Relaxed structures from a DFT study of a free-standing 0.48 nm diameter [10-10] nanowire of Os (P63/mmc); 6 atoms per repeat

They can include metastable forms, forms that only their symmetry keeps from distorting, and reference structures, such as a clean host or a free molecule. Many lattices were held, and may come from another functional.

A wire (6 Os atoms), relaxed in PBEsol:
6
Lattice="4.7467 0 0 0 14.5 0 0 -7.25 12.5574" pbc="T F F"
Os 0.679 2.453 5.243
Os 0.679 4.797 5.243
Os 3.134 3.625 5.3
Os 4.068 2.453 7.314
Os 1.612 3.625 7.257
Os 4.068 4.797 7.314

A wire (6 Os atoms), relaxed in r2SCAN:
6
Lattice="4.7467 0 0 0 14.5 0 0 -7.25 12.5574" pbc="T F F"
Os 0.682 2.453 5.24
Os 0.682 4.797 5.24
Os 3.133 3.625 5.299
Os 4.065 2.453 7.318
Os 1.614 3.625 7.258
Os 4.065 4.797 7.318

A wire (6 Os atoms, net moment 6 μB), relaxed in r2SCAN:
6
Lattice="4.7467 0 0 0 14.5 0 0 -7.25 12.5574" pbc="T F F"
Os 0.678 2.4 5.262
Os 3.205 3.625 5.309
Os 0.678 4.85 5.262
Os 1.542 3.625 7.248
Os 4.069 2.4 7.296
Os 4.069 4.85 7.296
